Relaxed point defects in Mg4Se3S (R3m)

Each is one defect in a periodic cell, named by the atoms that it adds and removes. Nearby atoms may have rearranged, and its site needn't be the most stable one. Unless it was free, the lattice is the bulk crystal's, which may come from another functional.

One interstitial N atom (Mg28NS7Se21, charge -3), relaxed in r2SCAN+rVV10:
57
Lattice="-10.3502 -3.5854 0 -8.2802 7.1708 0 -2.07 -1.1951 -13.5403" pbc="T T T"
Mg -14.543 -1.18 -13.518
Mg -6.258 -1.205 -13.528
Mg -10.334 -1.149 -13.493
Mg -12.406 2.335 -13.527
Mg -16.503 2.428 -13.516
Mg -8.247 2.355 -13.518
Mg -10.346 5.971 -13.058
S -10.145 -3.462 -12.961
S -4.348 0.101 -12.963
S -10.334 3.353 -12.96
S -16.568 0.04 -12.792
S -12.452 -0.025 -12.784
S -8.276 0.002 -12.788
S -14.441 3.581 -12.788
N -10.344 5.977 -11.117
Mg -10.821 -3.837 -10.513
Mg -3.682 -0.286 -10.518
Mg -10.327 4.125 -10.508
Mg -16.473 -0.175 -10.317
Mg -8.28 0.011 -10.318
Mg -12.32 0.165 -10.307
Mg -14.689 3.625 -10.312
Se -8.552 -2.415 -9.522
Se -6.039 0.993 -9.536
Se -14.499 1.217 -9.489
Se -10.259 1.448 -9.534
Se -12.439 -2.094 -9.282
Se -12.663 4.633 -9.284
Se -8.008 4.647 -9.279
Mg -8.321 -2.398 -6.992
Mg -10.337 1.205 -7.005
Mg -6.195 1.178 -7.006
Mg -14.52 1.202 -6.947
Mg -12.413 -2.332 -6.837
Mg -12.463 4.773 -6.838
Mg -8.237 4.762 -6.835
Se -14.534 -1.176 -5.974
Se -6.27 -1.187 -5.986
Se -12.416 2.344 -6.018
Se -8.263 2.349 -5.987
Se -10.343 5.988 -5.965
Se -10.321 -1.156 -5.942
Se -16.539 2.432 -5.927
Mg -12.41 2.358 -3.491
Mg -10.33 -1.237 -3.373
Mg -6.26 -1.206 -3.439
Mg -16.585 2.427 -3.357
Mg -8.273 2.403 -3.442
Mg -4.137 2.37 -3.429
Mg -10.306 6.002 -3.388
Se -12.417 0.001 -2.571
Se -4.174 -0.034 -2.584
Se -14.443 3.569 -2.57
Se -10.371 3.575 -2.589
Se -6.183 3.58 -2.569
Se -8.286 0.042 -2.538
Se -10.347 -3.584 -2.394

One interstitial N atom (Mg28NS7Se21, charge -1), relaxed in r2SCAN+rVV10:
57
Lattice="-10.3502 -3.5854 0 -8.2802 7.1708 0 -2.07 -1.1951 -13.5403" pbc="T T T"
Mg -10.279 -1.29 -13.467
Mg -14.487 -1.219 -13.465
Mg -2.158 -1.221 -13.48
Mg -8.127 2.453 -13.488
Mg -6.379 -1.399 -13.378
Mg -16.434 2.634 -13.365
S -4.244 -0.049 -12.781
S -16.466 0.112 -12.757
S -8.331 0.089 -12.762
S -10.442 -3.634 -12.744
S -12.341 -0.161 -12.721
S -10.187 3.576 -12.736
N -15.171 3.995 -12.461
Mg -14.661 3.697 -10.549
Mg -4.186 -0.02 -10.356
Mg -10.409 -3.56 -10.318
Mg -12.455 0 -10.291
Mg -8.334 0.037 -10.331
Mg -16.564 0.059 -10.328
Mg -10.36 3.597 -10.308
Se -6.233 1.231 -9.472
Se -14.502 1.307 -9.484
Se -12.496 4.747 -9.499
Se -12.494 -2.394 -9.39
Se -8.38 -2.327 -9.387
Se -10.399 1.218 -9.383
Se -8.303 4.808 -9.393
Mg -6.204 1.202 -6.918
Mg -14.51 1.261 -6.907
Mg -12.454 4.767 -6.918
Mg -12.457 -2.404 -6.83
Mg -8.323 -2.359 -6.848
Mg -10.405 1.216 -6.818
Mg -8.326 4.806 -6.829
Se -6.224 -1.177 -6.005
Se -14.516 -1.142 -6.009
Se -16.594 2.418 -5.968
Se -8.272 2.38 -6.028
Se -10.395 -1.179 -5.941
Se -12.462 2.421 -5.91
Se -10.415 5.968 -5.927
Mg -8.169 2.325 -3.479
Mg -10.381 -1.186 -3.369
Mg -6.212 -1.203 -3.426
Mg -16.614 2.429 -3.392
Mg -4.14 2.424 -3.429
Mg -12.452 2.462 -3.285
Mg -10.456 5.94 -3.3
Se -10.211 3.493 -2.625
Se -10.43 -3.585 -2.509
Se -12.435 0.031 -2.496
Se -8.28 -0.025 -2.51
Se -4.219 0.069 -2.505
Se -14.577 3.62 -2.477
Se -6.193 3.62 -2.524
S -11.932 4.528 -0.137
Mg -9.918 3.316 -0.021

One interstitial N atom (Mg28NS7Se21, charge +1, atomic moments summing to 1.3 μB), loosely relaxed in r2SCAN+rVV10:
57
Lattice="-10.3502 -3.5854 0 -8.2802 7.1708 0 -2.07 -1.1951 -13.5403" pbc="T T T"
Mg -10.334 -1.251 -13.507
Mg -2.099 -1.178 -13.533
Mg -14.449 -1.134 -13.515
Mg -8.231 2.4 -13.486
Mg -16.754 2.308 -13.336
S -14.096 3.726 -13.344
S -8.287 -0.004 -12.77
S -4.112 0.077 -12.772
S -10.265 3.615 -12.761
S -10.444 -3.578 -12.706
S -16.536 -0.053 -12.71
S -12.366 -0.017 -12.743
N -15.177 3.322 -12.261
Mg -10.45 -3.575 -10.262
Mg -16.608 -0.042 -10.266
Mg -12.443 0.009 -10.286
Mg -8.325 0.006 -10.303
Mg -4.206 -0.005 -10.319
Mg -10.381 3.587 -10.307
Mg -14.69 3.543 -10.206
Se -12.525 4.735 -9.536
Se -12.511 -2.379 -9.414
Se -8.4 -2.357 -9.367
Se -14.536 1.168 -9.41
Se -10.38 1.211 -9.422
Se -6.26 1.167 -9.399
Se -8.315 4.786 -9.42
Mg -12.451 -2.375 -6.858
Mg -12.467 4.77 -6.939
Mg -8.28 4.793 -6.857
Mg -8.326 -2.376 -6.813
Mg -14.521 1.22 -6.847
Mg -10.391 1.214 -6.85
Mg -6.231 1.176 -6.846
Se -10.385 5.97 -6.055
Se -14.519 -1.171 -6.01
Se -10.391 -1.169 -5.968
Se -6.224 -1.213 -5.977
Se -12.457 2.419 -5.963
Se -8.292 2.396 -6.01
Se -16.575 2.409 -5.932
Mg -8.221 2.389 -3.474
Mg -4.135 2.466 -3.474
Mg -10.299 6.012 -3.509
Mg -10.353 -1.161 -3.41
Mg -6.229 -1.204 -3.412
Mg -16.518 2.428 -3.361
Mg -12.449 2.424 -3.395
Se -4.118 0.045 -2.67
Se -10.311 3.612 -2.62
Se -10.339 -3.555 -2.544
Se -12.423 0.037 -2.528
Se -8.272 0.028 -2.522
Se -6.195 3.605 -2.504
Se -14.461 3.636 -2.376
Mg -4.102 0.455 -0.193
Mg -9.882 3.353 -0.156

One interstitial N atom (Mg28NS7Se21, charge -2, atomic moments summing to 0.7 μB), relaxed in r2SCAN+rVV10:
57
Lattice="-10.3502 -3.5854 0 -8.2802 7.1708 0 -2.07 -1.1951 -13.5403" pbc="T T T"
Mg -10.392 -1.23 -13.46
Mg -8.267 2.304 -13.53
Mg -16.598 2.412 -13.472
Mg -10.487 5.892 -13.125
S -4.362 0.105 -12.971
S -10.36 3.34 -12.954
S -10.328 -3.571 -12.812
S -8.319 -0.054 -12.785
S -16.605 0.017 -12.783
S -12.479 -0.035 -12.779
S -14.496 3.574 -12.808
N -10.374 5.961 -11.095
Mg -3.708 -0.086 -10.558
Mg -10.185 4.006 -10.545
Mg -10.799 -3.837 -10.34
Mg -16.424 -0.125 -10.322
Mg -8.246 -0.002 -10.318
Mg -12.296 0.206 -10.321
Mg -14.593 3.671 -10.338
Se -8.471 -2.421 -9.504
Se -6.019 1.041 -9.541
Se -14.454 1.27 -9.472
Se -10.215 1.435 -9.523
Se -12.478 4.74 -9.444
Se -12.403 -2.069 -9.288
Se -7.993 4.656 -9.261
Mg -8.315 -2.398 -6.965
Mg -10.323 1.215 -6.98
Mg -6.181 1.173 -6.997
Mg -14.512 1.224 -6.92
Mg -12.404 4.803 -6.938
Mg -12.403 -2.319 -6.816
Mg -8.222 4.75 -6.789
Se -12.404 2.396 -6.055
Se -14.526 -1.164 -5.993
Se -6.225 -1.21 -6.033
Se -8.243 2.333 -5.97
Se -10.326 6.001 -5.987
Se -10.314 -1.148 -5.938
Se -16.535 2.436 -5.901
Mg -6.248 -1.215 -3.473
Mg -12.445 2.4 -3.509
Mg -10.345 -1.242 -3.365
Mg -8.281 2.358 -3.415
Mg -4.143 2.38 -3.445
Mg -10.319 5.987 -3.405
Mg -16.601 2.418 -3.332
Se -12.428 0.031 -2.6
Se -4.173 -0.026 -2.604
Se -10.377 3.562 -2.594
Se -6.199 3.565 -2.562
Se -8.281 -0.013 -2.506
Se -14.479 3.586 -2.527
Se -10.377 -3.595 -2.384
Mg -12.497 0.039 -0.022
Mg -4.22 -0.023 -0.018
Mg -10.386 3.514 -0.007

One interstitial N atom (Mg28NS7Se21, atomic moments summing to 0.6 μB), loosely relaxed in r2SCAN+rVV10:
57
Lattice="-10.3502 -3.5854 0 -8.2802 7.1708 0 -2.07 -1.1951 -13.5403" pbc="T T T"
Mg -10.309 -1.325 -13.482
Mg -14.513 -1.242 -13.491
Mg -2.178 -1.231 -13.486
Mg -8.144 2.461 -13.498
S -13.696 3.603 -13.455
Mg -6.402 -1.251 -13.426
Mg -16.515 2.556 -13.343
S -4.259 -0.034 -12.77
S -8.381 0.087 -12.763
S -10.227 3.556 -12.75
S -10.428 -3.655 -12.724
S -12.374 -0.22 -12.714
S -16.472 0.1 -12.747
N -15.073 3.957 -12.555
Mg -14.692 3.652 -10.52
Mg -10.455 -3.587 -10.286
Mg -16.609 0.031 -10.307
Mg -12.487 -0.028 -10.275
Mg -8.379 0.04 -10.32
Mg -4.224 -0.009 -10.337
Mg -10.405 3.585 -10.308
Se -6.28 1.215 -9.457
Se -14.54 1.284 -9.5
Se -12.549 4.744 -9.527
Se -12.523 -2.412 -9.379
Se -8.397 -2.349 -9.431
Se -10.443 1.208 -9.393
Se -8.343 4.785 -9.382
Mg -8.321 -2.363 -6.869
Mg -6.227 1.209 -6.9
Mg -14.53 1.258 -6.913
Mg -12.466 4.782 -6.936
Mg -12.467 -2.395 -6.819
Mg -10.401 1.211 -6.831
Mg -8.32 4.817 -6.811
Se -10.39 -1.181 -5.958
Se -6.233 -1.179 -6.005
Se -14.529 -1.137 -6.011
Se -12.466 2.423 -5.956
Se -8.292 2.394 -6.012
Se -16.583 2.432 -5.944
Se -10.422 5.972 -5.935
Mg -8.176 2.362 -3.475
Mg -10.356 -1.183 -3.392
Mg -6.196 -1.178 -3.438
Mg -12.411 2.417 -3.377
Mg -4.137 2.428 -3.442
Mg -16.521 2.459 -3.362
Mg -10.394 5.982 -3.34
Se -10.241 3.529 -2.583
Se -10.366 -3.574 -2.506
Se -12.42 0.022 -2.514
Se -8.268 -0.002 -2.512
Se -4.186 0.063 -2.51
Se -6.181 3.636 -2.522
Se -14.441 3.648 -2.417
Mg -9.825 3.154 -0.061
